Relaxed point defects in La3InS6 (P21212)

Each is one defect in a periodic cell, named by the atoms that it adds and removes. Nearby atoms may have rearranged, and its site needn't be the most stable one. Unless it was free, the lattice is the bulk crystal's, which may come from another functional.

One interstitial In atom (In13La36S72, charge +3), loosely relaxed in r2SCAN:
121
Lattice="0 0 12.2702 14.0137 0 0 0 17.0011 0" pbc="T T T"
In 7.002 8.495 0.399
S 12.862 1.331 0.879
In 7.15 0.008 1.047
S 4.214 0.359 1.049
In 1.549 0.623 1.048
S 9.536 3.691 1.043
La 0.463 3.92 0.99
S 5.441 4.154 1.046
La 11.341 6.117 1.014
La 3.514 6.662 1.012
S 8.523 6.687 1.048
S 0.273 6.802 1.02
S 13.738 10.214 1.029
La 10.485 10.332 1.015
La 2.676 10.921 1.038
La 13.465 13.14 1.042
S 9.718 16.732 1.036
S 5.504 10.307 1.06
S 8.591 12.859 1.055
S 4.561 13.289 1.06
S 1.513 15.264 1.077
S 12.44 4.321 3.05
S 5.59 7.021 3.024
S 8.433 9.965 3.041
S 7.295 1.726 3.054
La 10.545 1.887 3.064
La 4.423 2.468 3.128
S 2.492 4.776 3.055
La 7.54 4.786 3.079
S 11.413 8.205 3.069
In 0.001 8.526 3.084
S 2.604 8.792 3.072
La 6.521 12.205 3.096
S 11.508 12.177 3.067
S 1.597 12.646 3.108
La 9.68 14.564 3.1
La 3.608 15.05 3.146
S 12.531 15.12 3.064
S 6.72 15.299 3.053
S 1.47 1.787 3.185
In 13.865 16.943 3.89
In 7 8.497 4.483
S 4.4 0.289 5.134
S 9.507 3.677 5.094
S 5.455 4.162 5.137
La 11.333 6.102 5.104
La 3.517 6.677 5.088
S 8.515 6.682 5.131
S 0.272 6.789 5.109
S 13.734 10.23 5.129
S 5.502 10.318 5.139
La 10.503 10.353 5.107
La 2.673 10.918 5.136
S 8.584 12.869 5.13
La 13.482 13.199 5.14
S 9.616 16.727 5.114
In 7.008 16.998 5.126
S 12.593 1.54 5.225
La 0.509 3.871 5.153
S 4.543 13.306 5.176
S 1.398 15.552 5.253
S 1.518 1.923 7.145
S 5.59 7.034 7.112
S 11.41 8.212 7.148
S 8.432 9.976 7.12
S 7.294 1.734 7.173
La 10.376 1.848 7.168
La 4.366 2.442 7.169
S 12.418 4.363 7.157
S 2.52 4.849 7.155
La 7.532 4.792 7.173
In 14.012 8.52 7.161
S 2.606 8.793 7.156
La 6.512 12.214 7.185
S 11.504 12.188 7.165
S 1.605 12.689 7.183
La 9.661 14.57 7.178
La 3.591 15.134 7.221
S 12.491 15.153 7.155
S 6.734 15.282 7.185
In 0.104 16.954 7.369
In 7.008 8.51 8.568
S 12.627 1.505 9.109
S 4.403 0.299 9.231
S 9.493 3.697 9.23
La 0.524 3.874 9.155
S 5.452 4.165 9.206
La 11.334 6.114 9.184
La 3.523 6.696 9.19
S 8.509 6.691 9.226
S 0.278 6.792 9.198
S 13.73 10.23 9.202
S 5.499 10.316 9.234
La 10.499 10.35 9.191
La 2.668 10.915 9.203
S 8.576 12.863 9.228
La 13.483 13.205 9.196
S 4.541 13.303 9.23
S 9.621 16.724 9.246
In 7.01 16.999 9.232
S 1.331 15.623 9.258
In 13.692 0.064 10.813
S 1.538 1.813 11.168
La 4.432 2.479 11.234
S 12.428 4.356 11.23
S 2.504 4.808 11.233
S 5.585 7.021 11.217
S 11.412 8.21 11.242
In 0.002 8.527 11.24
S 8.427 9.962 11.213
S 1.59 12.646 11.246
S 7.297 1.73 11.3
La 10.496 1.93 11.257
La 7.535 4.797 11.27
S 2.606 8.797 11.257
La 6.515 12.203 11.289
S 11.504 12.151 11.26
La 9.657 14.546 11.265
S 12.49 15.034 11.278
La 3.582 15.051 11.258
S 6.711 15.311 11.323

One interstitial In atom (In13La36S72, charge +1), loosely relaxed in r2SCAN:
121
Lattice="0 0 12.2702 14.0137 0 0 0 17.0011 0" pbc="T T T"
In 7.004 8.5 0.321
S 12.745 1.485 0.986
La 0.464 3.892 1
S 5.435 4.151 1.042
La 11.321 6.108 1.012
La 3.495 6.626 1.002
S 8.489 6.689 1.036
S 0.264 6.817 1.01
S 13.741 10.25 1.012
S 5.523 10.311 1.038
La 10.521 10.363 0.995
La 2.686 10.91 1.007
S 8.609 12.858 1.042
La 13.518 13.249 1.01
S 4.527 13.288 1.041
S 1.441 15.722 0.966
S 9.718 16.722 1.03
S 4.511 0.169 1.059
In 2.073 1.153 1.09
S 9.498 3.709 1.058
In 7.154 16.995 1.051
S 5.56 7.003 3.024
S 8.45 9.988 3.02
S 11.543 12.198 3.034
S 1.597 12.675 3.033
S 7.297 1.725 3.078
La 10.525 1.885 3.088
La 4.345 2.452 3.09
S 12.405 4.367 3.063
S 2.472 4.786 3.061
La 7.51 4.766 3.083
S 11.404 8.22 3.058
In 14.008 8.529 3.062
S 2.603 8.789 3.052
La 6.523 12.232 3.078
La 9.7 14.572 3.095
La 3.549 15.077 3.118
S 12.552 15.172 3.073
S 6.774 15.259 3.076
S 1.521 1.693 3.57
In 13.902 16.925 4.058
In 7.003 8.499 4.405
S 4.43 0.258 5.137
S 9.475 3.696 5.12
La 0.468 3.81 5.144
S 5.414 4.139 5.131
La 11.308 6.102 5.109
La 3.481 6.635 5.09
S 8.482 6.687 5.133
S 0.253 6.793 5.106
S 13.743 10.236 5.098
S 5.523 10.311 5.121
La 10.521 10.371 5.083
La 2.688 10.908 5.096
S 8.617 12.855 5.122
La 13.509 13.212 5.108
S 4.547 13.287 5.125
S 9.619 16.708 5.129
In 7.012 16.981 5.127
S 12.497 1.558 5.229
S 1.459 15.42 5.229
S 1.454 1.859 7.146
S 2.482 4.813 7.148
S 5.554 6.997 7.114
S 11.404 8.228 7.14
In 0.001 8.507 7.149
S 2.608 8.789 7.142
S 8.45 9.986 7.102
S 11.529 12.194 7.141
S 12.531 15.181 7.125
S 7.276 1.724 7.176
La 10.388 1.86 7.197
La 4.307 2.405 7.173
S 12.378 4.363 7.171
La 7.489 4.757 7.174
La 6.525 12.227 7.167
S 1.613 12.594 7.151
La 9.686 14.574 7.173
La 3.575 15.113 7.191
S 6.758 15.254 7.176
In 0.059 16.973 7.768
In 7 8.497 8.486
S 4.431 0.266 9.216
S 9.464 3.711 9.238
La 0.482 3.792 9.172
S 5.401 4.131 9.222
La 11.313 6.114 9.182
La 3.482 6.633 9.186
S 8.478 6.688 9.214
S 0.264 6.791 9.188
S 13.742 10.236 9.189
S 5.524 10.308 9.211
La 10.517 10.363 9.178
La 2.687 10.902 9.194
S 8.607 12.844 9.209
La 13.516 13.215 9.161
S 4.547 13.28 9.226
S 1.432 15.462 9.214
S 9.612 16.709 9.235
In 7.013 16.991 9.224
S 12.556 1.434 9.26
S 1.53 1.651 10.758
S 12.394 4.388 11.219
S 2.47 4.791 11.23
S 5.557 7.007 11.205
S 11.405 8.223 11.236
In 14.011 8.527 11.228
S 2.606 8.789 11.238
S 8.448 9.987 11.2
S 11.533 12.174 11.24
La 3.563 15.109 11.239
S 12.492 15.055 11.206
S 7.276 1.722 11.289
La 10.45 1.934 11.283
La 4.312 2.448 11.287
La 7.493 4.772 11.268
La 6.518 12.221 11.267
S 1.599 12.663 11.256
La 9.659 14.549 11.254
S 6.756 15.267 11.279
In 13.707 0.117 11.351

S in place of one La atom (In12La35S73, charge +1), loosely relaxed in r2SCAN:
120
Lattice="0 0 12.2702 14.0137 0 0 0 17.0011 0" pbc="T T T"
In 6.914 8.559 0.451
In 7.046 0.055 1.026
S 4.435 0.378 1.021
La 0.521 3.74 1.008
S 9.498 3.732 1.041
S 5.424 4.188 1.025
La 11.337 6.1 1.012
La 3.485 6.74 0.983
S 0.278 6.81 1.005
S 8.517 6.756 1.022
S 5.42 10.373 1.014
La 10.309 10.385 0.99
S 14.007 10.371 1.01
S 1.788 11.305 1.006
S 8.58 12.868 1.024
La 13.349 13.425 1.008
S 4.642 13.478 1.022
S 9.637 16.711 1.033
S 12.573 1.511 1.066
S 1.449 15.508 1.066
S 1.653 12.613 2.743
S 2.47 4.799 3.026
S 5.585 7.028 3.017
S 11.517 8.277 3.011
La 6.431 12.217 3.028
S 11.512 12.171 3.007
La 3.686 15.233 3.02
S 1.508 1.78 3.063
S 7.301 1.757 3.078
La 10.505 1.875 3.093
La 4.345 2.474 3.081
S 12.446 4.376 3.056
La 7.528 4.79 3.064
S 2.589 8.691 3.133
S 8.405 9.957 3.062
La 9.641 14.586 3.101
S 12.494 15.188 3.109
S 6.761 15.311 3.093
In 0.098 8.283 3.22
In 0.057 16.951 3.809
In 6.96 8.472 4.53
La 2.706 10.841 5.034
S 1.489 15.251 4.972
In 7.016 0.024 5.126
S 4.395 0.301 5.115
S 12.587 1.454 5.146
La 0.509 3.666 5.106
S 9.504 3.702 5.121
S 5.441 4.146 5.124
La 11.349 6.066 5.1
La 3.495 6.587 5.079
S 8.536 6.695 5.115
S 13.758 10.226 5.069
La 10.48 10.337 5.081
S 8.58 12.856 5.119
La 13.431 13.184 5.126
S 4.483 13.293 5.083
S 9.622 16.723 5.137
S 0.26 6.681 5.205
S 5.511 10.33 5.152
S 12.411 4.318 7.143
S 2.483 4.719 7.135
S 5.598 7.027 7.086
S 11.424 8.229 7.137
In 0.003 8.549 7.142
S 2.607 8.79 7.135
S 8.428 9.981 7.12
S 11.509 12.179 7.142
S 1.575 12.557 7.141
S 1.5 1.674 7.159
S 7.294 1.74 7.164
La 10.508 1.881 7.177
La 4.342 2.399 7.164
La 7.533 4.768 7.16
La 6.493 12.254 7.166
La 9.663 14.593 7.161
La 3.506 15.086 7.167
S 12.571 15.149 7.15
S 6.709 15.276 7.164
In 0.011 16.928 8.03
In 6.997 8.492 8.58
S 0.258 6.69 9.071
In 7.018 0.027 9.199
S 4.4 0.305 9.216
La 0.516 3.688 9.18
S 9.5 3.707 9.222
S 5.439 4.157 9.191
La 11.346 6.068 9.177
La 3.505 6.602 9.173
S 8.533 6.695 9.205
S 13.758 10.232 9.21
S 5.511 10.331 9.182
La 10.482 10.343 9.187
La 2.709 10.834 9.238
S 8.587 12.868 9.207
La 13.454 13.199 9.151
S 9.627 16.721 9.196
S 12.573 1.483 9.28
S 4.462 13.299 9.251
S 1.469 15.34 9.325
In 0.094 8.286 11.064
S 2.584 8.693 11.141
S 1.511 1.795 11.233
La 4.348 2.482 11.246
S 12.442 4.389 11.237
S 2.473 4.809 11.23
S 5.585 7.049 11.18
S 8.403 9.959 11.167
La 9.654 14.595 11.239
S 12.524 15.214 11.184
S 6.759 15.321 11.234
S 7.304 1.763 11.253
La 10.481 1.888 11.279
La 7.518 4.809 11.261
S 11.517 8.278 11.274
La 6.431 12.226 11.294
S 11.522 12.185 11.261
La 3.655 15.241 11.309
S 1.661 12.581 11.548
In 0.009 0.012 11.992

S in place of one La atom (In12La35S73, charge -1), loosely relaxed in r2SCAN:
120
Lattice="0 0 12.2702 14.0137 0 0 0 17.0011 0" pbc="T T T"
S 1.846 11.39 0.267
In 6.937 8.555 0.478
S 0.124 10.35 0.646
La 0.526 3.743 1.013
S 9.508 3.713 1.034
S 5.429 4.176 1.034
La 11.344 6.097 1.003
La 3.484 6.748 0.972
S 8.523 6.73 1.031
S 0.271 6.788 1.009
S 5.422 10.358 1.023
La 10.357 10.414 0.979
S 8.562 12.856 1.033
S 4.555 13.456 1.047
S 9.625 16.708 1.041
In 7.024 0.021 1.054
S 4.424 0.361 1.058
S 12.596 1.484 1.063
La 13.629 13.299 1.097
S 1.457 15.576 1.088
S 2.489 4.8 3.032
S 5.6 7.039 3.019
S 11.541 8.28 2.992
La 6.413 12.227 3.035
S 11.543 12.164 2.992
S 1.506 1.815 3.067
S 7.304 1.752 3.086
La 10.501 1.867 3.083
La 4.349 2.446 3.097
S 12.44 4.371 3.057
La 7.527 4.777 3.059
S 2.582 8.686 3.118
S 8.424 9.964 3.056
La 9.674 14.562 3.085
La 3.481 15.111 3.127
S 12.508 15.191 3.079
S 6.747 15.294 3.096
In 0.113 8.275 3.238
S 1.51 12.818 3.247
In 0.003 -0.002 3.727
In 6.974 8.498 4.542
La 2.643 10.938 4.984
S 4.402 0.291 5.132
S 12.575 1.486 5.142
La 0.521 3.696 5.109
S 9.505 3.694 5.124
S 5.452 4.15 5.125
La 11.347 6.068 5.102
La 3.493 6.637 5.068
S 8.534 6.686 5.099
S 13.723 10.197 5.1
S 5.493 10.346 5.132
La 10.515 10.37 5.073
S 8.572 12.854 5.109
La 13.508 13.278 5.143
S 9.615 16.71 5.127
In 7.006 16.998 5.123
S 0.249 6.663 5.21
S 4.517 13.32 5.156
S 1.374 15.605 5.308
S 12.401 4.311 7.144
S 2.501 4.754 7.12
S 5.622 7.036 7.076
S 11.412 8.215 7.136
S 2.598 8.802 7.139
S 8.415 9.967 7.114
S 11.475 12.174 7.141
S 7.301 1.733 7.168
S 1.502 1.811 7.193
La 10.519 1.849 7.182
La 4.352 2.406 7.162
La 7.544 4.762 7.156
In 0.011 8.555 7.152
La 6.476 12.238 7.181
S 1.579 12.596 7.19
La 9.63 14.575 7.167
La 3.498 15.082 7.227
S 12.459 15.194 7.183
S 6.713 15.28 7.189
In 0.058 16.934 7.801
In 6.992 8.497 8.619
La 3.532 6.585 9.144
S 0.226 6.686 9.094
La 13.39 13.228 9.14
In 7.025 0.024 9.225
S 4.407 0.31 9.227
La 0.511 3.708 9.197
S 9.508 3.687 9.224
S 5.458 4.142 9.195
La 11.343 6.07 9.176
S 8.529 6.677 9.201
S 13.737 10.226 9.186
S 5.498 10.338 9.196
La 10.478 10.341 9.185
S 8.564 12.861 9.222
S 9.624 16.709 9.223
S 12.611 1.436 9.26
La 2.662 10.848 9.314
S 4.501 13.306 9.273
S 1.418 15.442 9.336
S 2.63 8.527 11.046
In 0.092 8.332 11.091
S 1.519 12.916 11.082
S 12.436 4.366 11.239
S 2.494 4.789 11.235
S 5.628 7.036 11.185
S 8.397 9.96 11.176
S 11.504 12.167 11.241
S 1.51 1.811 11.251
S 7.302 1.751 11.269
La 10.517 1.863 11.273
La 4.351 2.463 11.263
La 7.533 4.786 11.266
S 11.476 8.24 11.259
La 6.409 12.226 11.309
La 9.674 14.56 11.265
S 12.501 15.146 11.279
La 3.644 15.243 11.344
S 6.754 15.31 11.259
In 14.003 16.987 11.858

S in place of one La atom (In12La35S73, charge -3), relaxed in r2SCAN:
120
Lattice="0 0 12.2702 14.0137 0 0 0 17.0011 0" pbc="T T T"
In 6.96 8.572 0.397
S 13.454 10.056 0.947
In 7.048 0.016 1.005
S 4.448 0.373 1.008
S 12.608 1.449 1.044
La 0.521 3.725 0.99
S 9.5 3.704 1.017
S 5.437 4.167 1.008
La 11.338 6.079 0.982
S 0.229 6.682 0.971
S 8.487 6.711 1.006
La 3.431 6.774 0.981
La 10.504 10.341 0.979
S 5.454 10.363 1
S 8.603 12.861 1.026
S 4.692 13.538 1.049
S 9.642 16.711 1.023
La 13.804 13.002 1.062
S 1.497 15.53 1.081
S 2.092 11.554 2.254
S 1.513 1.8 3.048
S 12.418 4.321 3.032
S 2.49 4.775 3.021
S 5.581 7.007 3.01
In 0 8.491 2.99
S 8.431 9.981 3.035
La 6.427 12.219 3.033
S 12.541 15.111 3.029
S 7.315 1.756 3.063
La 10.523 1.866 3.069
La 4.347 2.47 3.057
La 7.529 4.777 3.052
S 11.373 8.145 3.069
S 2.552 8.522 3.147
S 11.55 12.151 3.07
La 9.721 14.532 3.062
La 3.703 15.306 3.073
S 6.803 15.324 3.094
S 1.671 13.213 3.394
In 0.005 16.954 3.634
In 6.979 8.5 4.448
La 2.628 10.892 4.917
In 7.054 0.024 5.117
S 4.435 0.348 5.138
S 12.607 1.451 5.12
La 0.505 3.736 5.076
S 9.495 3.681 5.116
S 5.44 4.134 5.112
La 11.337 6.052 5.079
La 3.466 6.624 5.086
S 0.209 6.712 5.107
S 8.491 6.672 5.113
S 13.71 10.223 5.058
S 5.493 10.32 5.124
La 10.51 10.339 5.076
S 8.592 12.861 5.105
S 4.572 13.336 5.112
S 9.651 16.707 5.111
La 13.44 13.262 5.201
S 1.41 15.563 5.2
S 1.5 1.837 7.125
S 12.413 4.295 7.126
S 2.478 4.777 7.132
La 7.514 4.753 7.149
S 5.582 7.017 7.106
S 11.397 8.185 7.117
In 0.009 8.48 7.116
S 2.582 8.773 7.121
S 8.427 9.97 7.111
S 11.487 12.177 7.146
S 7.312 1.729 7.165
La 10.532 1.843 7.16
La 4.343 2.432 7.173
La 6.484 12.233 7.152
S 1.593 12.608 7.151
La 9.653 14.565 7.167
La 3.495 15.084 7.177
S 12.473 15.18 7.184
S 6.741 15.288 7.159
In 0.023 16.984 7.733
In 6.991 8.496 8.57
S 0.224 6.706 9.14
S 4.413 0.303 9.197
S 12.603 1.449 9.227
La 0.506 3.729 9.18
S 9.496 3.68 9.193
S 5.441 4.143 9.2
La 11.34 6.049 9.16
La 3.461 6.655 9.17
S 8.5 6.657 9.175
S 13.703 10.188 9.16
S 5.507 10.332 9.193
La 10.521 10.341 9.177
S 8.583 12.867 9.207
La 13.543 13.241 9.227
S 4.543 13.312 9.207
S 1.421 15.555 9.224
S 9.642 16.707 9.208
In 7.025 16.991 9.213
La 2.654 10.895 9.295
S 2.549 8.663 11.14
S 1.586 12.712 11.123
S 1.497 1.807 11.225
S 7.313 1.757 11.241
La 10.514 1.863 11.246
La 4.34 2.439 11.24
S 12.411 4.314 11.217
S 2.49 4.786 11.213
La 7.515 4.789 11.245
S 5.584 7.04 11.179
S 11.359 8.126 11.167
In 14.01 8.47 11.208
S 8.437 9.974 11.16
S 11.536 12.152 11.214
S 6.788 15.307 11.232
La 6.454 12.229 11.292
La 9.727 14.535 11.257
La 3.521 15.09 11.284
S 12.567 15.077 11.326
In 0.035 16.936 11.867

S in place of one La atom (In12La35S73, charge -2, atomic moments summing to 0.7 μB), loosely relaxed in r2SCAN:
120
Lattice="0 0 12.2702 14.0137 0 0 0 17.0011 0" pbc="T T T"
In 6.978 8.559 0.392
In 7.029 0.013 1.017
S 4.426 0.354 1.02
La 0.529 3.737 0.999
S 9.497 3.695 1.028
S 5.437 4.162 1.015
La 11.339 6.074 0.994
S 0.242 6.71 0.989
S 8.493 6.699 1.012
La 3.444 6.782 0.984
S 13.568 10.137 1.015
S 5.458 10.34 1.001
La 10.536 10.349 0.989
S 8.59 12.846 1.028
La 13.742 13.084 0.98
S 9.629 16.703 1.027
S 12.6 1.462 1.062
S 4.596 13.461 1.053
S 1.481 15.524 1.067
S 2.402 11.657 2.046
S 12.422 4.324 3.042
S 2.488 4.788 3.026
S 5.584 7 3.017
In 0.008 8.467 3.015
S 8.437 9.973 3.029
La 6.438 12.197 3.043
S 12.538 15.111 3.018
S 7.3 1.744 3.073
S 1.508 1.797 3.053
La 10.506 1.861 3.083
La 4.338 2.473 3.062
La 7.528 4.77 3.061
S 11.388 8.158 3.065
S 11.538 12.163 3.068
La 9.704 14.534 3.065
La 3.656 15.304 3.083
S 6.762 15.302 3.08
S 2.564 8.566 3.157
S 1.639 13.072 3.295
In 14.003 16.96 3.65
In 6.994 8.485 4.442
La 2.671 10.875 4.945
S 13.738 10.237 5.049
In 7.036 0.016 5.121
S 4.42 0.333 5.133
S 12.6 1.451 5.135
La 0.511 3.736 5.083
S 9.491 3.68 5.126
S 5.438 4.13 5.116
La 11.342 6.054 5.087
La 3.474 6.618 5.092
S 0.222 6.725 5.115
S 8.502 6.668 5.122
S 5.511 10.307 5.131
La 10.501 10.33 5.076
S 8.583 12.853 5.109
S 4.548 13.316 5.089
S 1.418 15.497 5.132
S 9.632 16.696 5.116
La 13.422 13.23 5.183
S 1.496 1.826 7.119
S 12.412 4.306 7.133
S 2.479 4.78 7.14
S 5.585 7.013 7.111
S 11.408 8.194 7.123
In 0.015 8.49 7.129
S 2.592 8.789 7.118
S 8.434 9.971 7.117
S 11.485 12.181 7.13
S 1.598 12.602 7.123
S 12.474 15.183 7.148
S 7.302 1.721 7.17
La 10.511 1.849 7.17
La 4.341 2.431 7.173
La 7.512 4.753 7.161
La 6.487 12.229 7.158
La 9.646 14.561 7.173
La 3.49 15.079 7.16
S 6.727 15.276 7.159
In 14.003 0.004 7.744
In 7.001 8.488 8.567
S 4.406 0.297 9.2
S 12.589 1.457 9.236
La 0.507 3.737 9.181
S 9.495 3.682 9.205
S 5.435 4.137 9.207
La 11.357 6.06 9.177
S 0.242 6.729 9.158
La 3.466 6.662 9.176
S 8.515 6.663 9.189
S 13.713 10.205 9.166
S 5.511 10.322 9.193
La 10.528 10.347 9.178
S 8.578 12.859 9.212
S 4.534 13.307 9.202
La 13.532 13.252 9.187
S 1.416 15.554 9.188
S 9.62 16.695 9.219
In 7.009 16.979 9.221
La 2.655 10.899 9.292
S 1.568 12.741 11.087
S 7.301 1.736 11.248
S 1.492 1.808 11.226
S 12.422 4.323 11.23
S 2.489 4.796 11.219
S 5.59 7.034 11.182
S 11.402 8.165 11.204
In 0.021 8.513 11.244
S 2.565 8.687 11.156
S 8.456 9.972 11.172
S 11.543 12.171 11.22
La 3.482 15.115 11.24
La 10.506 1.862 11.258
La 4.335 2.44 11.251
La 7.516 4.781 11.251
La 6.455 12.195 11.283
La 9.701 14.536 11.261
S 12.552 15.11 11.29
S 6.738 15.273 11.266
In 0.011 16.963 11.885

S in place of one In atom (In11La36S73, charge +3), loosely relaxed in r2SCAN:
120
Lattice="0 0 12.2702 14.0137 0 0 0 17.0011 0" pbc="T T T"
In 6.993 8.483 0.29
La 10.504 10.346 0.923
La 13.642 13.2 0.867
In 6.987 0.04 0.989
S 4.374 0.285 1.037
La 0.446 3.729 1.003
S 5.413 4.127 1.046
La 11.324 6.107 1.017
La 3.469 6.584 0.99
S 8.493 6.706 1.041
S 0.266 6.753 1.016
S 13.737 10.232 1.014
S 5.547 10.306 1.033
La 2.714 10.877 1.007
S 8.62 12.858 1.046
S 4.54 13.279 1.039
S 9.607 16.749 1.035
S 12.543 1.472 1.094
S 9.478 3.716 1.053
S 1.446 15.497 1.086
S 2.447 4.611 3.045
S 5.55 7.001 3.009
In 0.005 8.489 3.042
S 2.607 8.76 3.05
S 8.508 10.036 3.029
S 11.675 12.585 3.036
S 12.257 14.59 3.009
La 3.55 15.092 3.043
S 7.299 1.718 3.095
La 10.461 1.915 3.059
La 4.42 2.359 3.091
S 12.407 4.339 3.08
La 7.503 4.781 3.082
S 11.411 8.269 3.06
La 6.491 12.205 3.081
S 1.612 12.656 3.074
La 9.376 14.726 3.083
S 6.617 15.295 3.088
S 1.437 1.79 3.266
S 0.154 0.165 3.801
In 7.017 8.504 4.36
S 1.21 15.809 4.935
S 12.826 1.211 4.967
S 9.501 3.688 5.148
S 5.406 4.125 5.118
La 11.326 6.082 5.09
La 3.496 6.613 5.085
S 8.495 6.699 5.116
S 0.276 6.78 5.095
S 13.722 10.246 5.082
S 5.543 10.313 5.116
La 2.706 10.9 5.077
S 8.619 12.872 5.115
S 4.514 13.313 5.137
S 9.649 16.765 5.147
In 7 0.044 5.182
S 4.37 0.268 5.153
La 0.491 3.809 5.175
La 10.505 10.336 5.165
La 13.581 13.199 5.196
S 12.381 4.291 7.123
S 2.467 4.806 7.137
S 5.544 7.009 7.095
S 11.41 8.205 7.139
In 0.005 8.507 7.144
S 2.607 8.795 7.118
S 8.467 9.994 7.111
S 11.555 12.202 7.128
S 1.651 12.726 7.107
S 7.273 1.744 7.195
S 1.459 1.81 7.184
La 4.302 2.434 7.19
La 7.474 4.78 7.17
La 6.541 12.246 7.167
La 9.73 14.583 7.177
La 3.631 15.144 7.235
S 12.581 15.199 7.153
S 6.759 15.284 7.171
La 10.391 1.89 7.258
In 0.008 0.005 8.008
In 7.001 8.487 8.477
S 4.411 0.29 9.229
La 0.482 3.744 9.21
S 9.459 3.706 9.223
S 5.398 4.141 9.221
La 11.326 6.076 9.193
La 3.473 6.625 9.173
S 8.488 6.69 9.211
S 0.255 6.764 9.176
S 13.767 10.241 9.167
S 5.549 10.316 9.207
La 10.548 10.37 9.172
La 2.717 10.901 9.165
S 8.63 12.876 9.215
S 4.566 13.307 9.207
La 13.538 13.252 9.176
S 1.495 15.476 9.248
S 9.616 16.712 9.225
In 7.012 16.996 9.242
S 12.531 1.519 9.259
S 2.449 4.793 11.226
S 5.539 6.993 11.203
S 11.414 8.22 11.226
In 0.007 8.488 11.223
S 2.605 8.781 11.226
S 8.467 9.989 11.194
S 11.554 12.189 11.22
S 1.67 12.615 11.198
S 12.568 15.181 11.207
S 7.268 1.747 11.262
S 1.456 1.81 11.264
La 10.474 1.883 11.281
La 4.3 2.432 11.271
S 12.395 4.373 11.255
La 7.493 4.773 11.268
La 6.531 12.242 11.258
La 9.727 14.58 11.271
La 3.546 15.129 11.28
S 6.75 15.272 11.277
In 14.008 16.993 12.005

S in place of one In atom (In11La36S73, charge +1), loosely relaxed in r2SCAN:
120
Lattice="0 0 12.2702 14.0137 0 0 0 17.0011 0" pbc="T T T"
In 7.006 8.5 0.339
S 4.4 0.292 1.04
La 0.496 3.729 1.032
S 9.488 3.69 1.048
S 5.412 4.135 1.043
La 11.348 6.071 1.019
La 3.488 6.639 0.989
S 8.5 6.678 1.031
S 0.279 6.764 1.013
S 13.735 10.234 1.008
S 5.514 10.321 1.031
La 10.524 10.36 0.986
La 2.663 10.927 1.01
S 8.596 12.855 1.033
S 4.531 13.303 1.042
La 13.491 13.289 1.043
S 9.614 16.711 1.031
In 7.01 16.993 1.031
S 12.573 1.503 1.078
S 1.453 15.505 1.084
La 10.475 1.831 3.043
S 2.487 4.767 3.033
S 5.564 7.003 3.026
In 14.012 8.506 3.049
S 8.442 9.984 3.022
S 11.522 12.168 3.045
La 3.562 15.146 3.042
S 7.295 1.72 3.087
La 4.376 2.407 3.111
S 12.429 4.317 3.093
La 7.515 4.755 3.077
S 11.408 8.198 3.05
S 2.604 8.794 3.053
La 6.509 12.243 3.078
S 1.586 12.684 3.078
La 9.683 14.568 3.089
S 6.73 15.277 3.083
S 1.55 1.833 3.235
S 12.443 15.158 3.181
S 0.06 0.049 3.67
In 7.002 8.499 4.431
S 12.856 1.201 4.879
S 1.193 15.815 4.879
S 4.392 0.253 5.15
S 9.525 3.656 5.128
La 0.562 3.766 5.116
S 5.431 4.135 5.135
La 11.337 6.07 5.095
La 3.486 6.636 5.088
S 8.495 6.666 5.119
S 0.278 6.767 5.098
S 13.734 10.234 5.099
S 5.512 10.333 5.116
La 10.525 10.351 5.084
La 2.664 10.941 5.093
S 8.597 12.861 5.129
S 4.497 13.34 5.132
La 13.448 13.261 5.084
S 9.63 16.741 5.148
In 7.012 16.994 5.135
S 12.425 4.257 7.094
S 2.485 4.8 7.148
S 5.564 7.014 7.112
S 11.41 8.195 7.14
In -0.001 8.502 7.136
S 2.603 8.806 7.135
S 8.447 9.982 7.11
S 11.529 12.203 7.134
S 1.588 12.751 7.091
S 7.276 1.728 7.183
S 1.47 1.803 7.176
La 10.406 1.863 7.242
La 4.316 2.42 7.17
La 7.504 4.764 7.17
La 6.521 12.235 7.168
La 9.694 14.576 7.171
La 3.602 15.137 7.238
S 12.543 15.207 7.162
S 6.737 15.27 7.183
In 14.012 0.002 7.961
In 7.008 8.5 8.522
S 4.4 0.294 9.226
La 0.499 3.742 9.208
S 9.476 3.685 9.223
S 5.407 4.135 9.207
La 11.343 6.066 9.163
La 3.485 6.642 9.182
S 8.498 6.673 9.213
S 0.268 6.76 9.174
S 13.745 10.241 9.173
S 5.509 10.323 9.206
La 10.527 10.369 9.176
La 2.667 10.94 9.167
S 8.606 12.863 9.212
S 4.537 13.313 9.212
La 13.511 13.263 9.193
S 9.61 16.707 9.229
In 7.005 16.999 9.24
S 12.542 1.514 9.252
S 1.47 15.491 9.251
S 12.419 4.369 11.237
S 2.475 4.799 11.234
S 5.564 7.01 11.202
S 11.415 8.191 11.222
In 0.003 8.5 11.229
S 2.602 8.807 11.219
S 8.445 9.981 11.191
S 11.54 12.2 11.229
S 1.587 12.64 11.237
S 12.534 15.196 11.24
S 7.282 1.728 11.269
S 1.48 1.807 11.259
La 10.494 1.865 11.287
La 4.326 2.431 11.267
La 7.494 4.759 11.265
La 6.515 12.232 11.259
La 9.692 14.566 11.271
La 3.523 15.13 11.284
S 6.735 15.264 11.266
In 0 16.996 12.001
